Relaxed crystal structures

Mg2HgCdS4 (Pmn21), relaxed in r2SCAN+rVV10:
{"group": "Pmn2_1", "cell": {"a": 8.173, "b": 7.037, "c": 6.636}, "sites": [["Mg", "4b", 0.2503, 0.3326, 0], ["Cd", "2a", 0, 0.83, 0.002], ["Hg", "2a", 0, 0.1703, 0.504], ["S", "4b", 0.2518, 0.3439, 0.3677], ["S", "2a", 0, 0.8243, 0.3848], ["S", "2a", 0, 0.1735, 0.8898]]}

MgCdS2 (Pmc21), relaxed in r2SCAN+rVV10:
{"group": "Pmc2_1", "cell": {"a": 4.08, "b": 7.047, "c": 6.604}, "sites": [["Mg", "2b", 0.5, 0.3336, 0], ["Cd", "2a", 0, 0.8311, 0.0016], ["S", "2b", 0.5, 0.3424, 0.3698], ["S", "2a", 0, 0.8258, 0.387]]}

Mg5CdS6 (P31m), relaxed in r2SCAN+rVV10:
{"group": "P31m", "cell": {"a": 6.989, "c": 6.496}, "sites": [["Cd", "1a", 0, 0, 0], ["Mg", "2b", "1/3", "2/3", 0.0008], ["Mg", "3c", 0.336, 0, 0.4987], ["S", "1a", 0, 0, 0.3926], ["S", "2b", "1/3", "2/3", 0.3775], ["S", "3c", 0.3437, 0, 0.8756]]}
